Relaxed surfaces of BaIrO3 (C2/c)

Miller indices refer to the conventional cell with roughly a = 5.7 Å, b = 9.9 Å, c = 14.4 Å, beta = 91.3°. A slab's termination, or an adsorbate's site, needn't be the most stable one. Unless it was free, the lattice is the bulk crystal's, which may come from another functional.

A (110) slab (18 Ba, 18 Ir and 54 O atoms, net moment 17.5 μB), relaxed in r2SCAN with the first 40 atoms held:
90
Lattice="5.7282 0 0 -0.2415 14.4134 0 0 0 30.7304" pbc="T T F"
O 4.216 8.335 12.337
O 1.408 8.411 12.313
O -0.114 10.78 12.678
Ba 2.802 3.459 12.896
Ir 2.775 7.063 12.877
Ba 2.748 10.667 12.857
Ir 2.654 14.27 12.877
O 5.664 3.346 13.075
O 4.142 5.716 13.441
O 1.334 5.792 13.417
O 4.466 0.653 13.823
O 1.682 1.084 13.88
O 2.502 12.897 14.324
Ir 5.643 4.789 14.493
Ba -0.207 12.873 14.488
Ir 0.02 2.035 14.594
Ba -0.074 8.365 14.586
O 2.801 7.834 14.721
O 4.405 3.39 15.294
O 1.226 3.498 15.299
O 1.491 10.485 15.431
O 4.041 10.593 15.436
O -0.083 6.149 16.01
Ba 2.792 5.618 16.145
Ir 2.697 11.948 16.136
Ba 2.924 1.11 16.243
Ir 2.802 9.194 16.237
O 0.216 1.086 16.406
O 1.035 12.899 16.85
O 3.98 13.33 16.907
O 1.384 8.192 17.313
O 4.303 8.267 17.29
O 2.782 10.637 17.655
Ba -0.085 10.524 17.834
Ba -0.031 3.316 17.873
Ir -0.058 6.92 17.854
Ir -0.178 14.127 17.854
O 2.831 3.203 18.052
O 1.31 5.572 18.418
O 4.229 5.648 18.394
Ba -0.023 3.183 8.054
O 2.81 3.466 8.075
O 1.5 5.995 8.213
O 3.996 6.072 8.226
Ir -0.097 6.827 8.568
O 1.473 1.145 8.947
O 4.252 1.177 8.921
Ir 2.777 4.971 9.393
O -0.055 8.499 9.364
Ba 2.622 13.302 9.489
Ir 2.848 2.241 9.619
O 5.483 13.089 9.569
Ba 2.769 8.599 9.662
O 1.491 3.631 10.312
O 4.133 3.683 10.285
O 4.309 10.638 10.445
O 1.184 10.753 10.468
O 2.756 6.371 10.953
Ir -0.199 12.073 11.109
Ba -0.01 1.148 11.231
Ir -0.082 9.35 11.217
Ba -0.094 5.647 11.317
O 2.949 1.198 11.357
O 3.849 13.018 11.815
O 1.052 13.415 11.991
O 1.623 0.525 18.882
O 4.582 0.965 18.887
Ba 2.698 12.646 19.29
O 5.414 12.842 19.391
Ir 2.805 4.644 19.474
Ir 2.917 1.955 19.631
Ba 2.812 8.163 19.595
O -0.054 7.819 19.661
O 1.533 3.302 20.274
O 4.166 3.42 20.276
O 1.216 10.54 20.433
O 4.304 10.459 20.459
O 2.768 5.822 20.905
Ba 0.112 1.062 21.095
Ba -0.072 5.775 21.239
Ir -0.063 9.123 21.23
Ir -0.142 11.875 21.243
O 2.983 1.139 21.482
O 1.345 8.135 21.978
O 4.298 8.086 21.999
Ir 2.722 13.802 22.095
O 4.302 12.917 22.403
O 1.086 13.018 22.367
Ba 2.805 10.188 22.725
O -0.069 10.474 22.665

A (001) slab (12 Ba, 12 Ir and 36 O atoms, net moment 11.7 μB), relaxed in r2SCAN:
60
Lattice="5.7282 0 0 -0.0631 9.9577 0 0 0 30.2074" pbc="T T F"
Ir 5.608 0.006 8.711
O 5.593 1.853 8.738
O 1.411 9.069 8.657
O 3.952 9.071 8.653
Ba 5.565 6.372 9.069
O 2.697 6.733 9.137
Ba 2.732 2.002 9.247
O 1.26 4.132 9.175
O 4.177 4.133 9.181
Ir 2.686 8.344 10.06
Ir 5.589 3.333 10.172
O 5.579 4.89 11.45
Ba 2.706 5.113 11.38
O 2.674 9.927 11.353
O 1.397 7.68 11.498
O 3.982 7.688 11.5
O 1.174 2.611 11.631
O 4.28 2.601 11.621
Ba 5.589 0.155 11.775
Ir 2.684 8.494 12.807
Ir 5.581 3.493 12.884
O 4.075 4.576 13.736
Ba 2.723 1.872 13.775
O 1.291 4.593 13.804
Ba 5.557 6.85 13.786
O 1.23 9.497 13.878
O 4.075 9.517 13.943
O 2.694 6.999 14.187
O 5.582 1.981 14.269
Ir 2.713 5.197 15.046
Ir 5.607 0.197 15.162
O 2.737 3.413 15.938
O 5.563 8.353 16.021
O 4.181 5.835 16.264
O 1.298 5.855 16.329
O 1.3 0.801 16.404
Ba 5.597 3.522 16.433
Ba 2.699 8.502 16.421
O 4.244 0.818 16.472
Ir 2.738 1.901 17.324
Ir 5.573 6.858 17.4
Ba 2.73 5.239 18.433
O 1.417 2.783 18.577
O 4.039 2.793 18.586
O 1.131 7.672 18.71
O 4.274 7.663 18.708
Ba 5.613 0.281 18.827
O 2.74 0.504 18.758
O 5.582 5.425 18.854
Ir 2.73 2.061 20.036
Ir 5.571 7.007 20.147
O 1.332 1.262 21.033
O 4.142 1.261 21.026
Ba 5.587 3.392 20.96
O 5.559 8.619 21.071
Ba 2.691 8.98 21.139
O 2.726 3.541 21.469
Ir 2.711 5.388 21.496
O 1.117 6.283 21.55
O 4.304 6.28 21.555
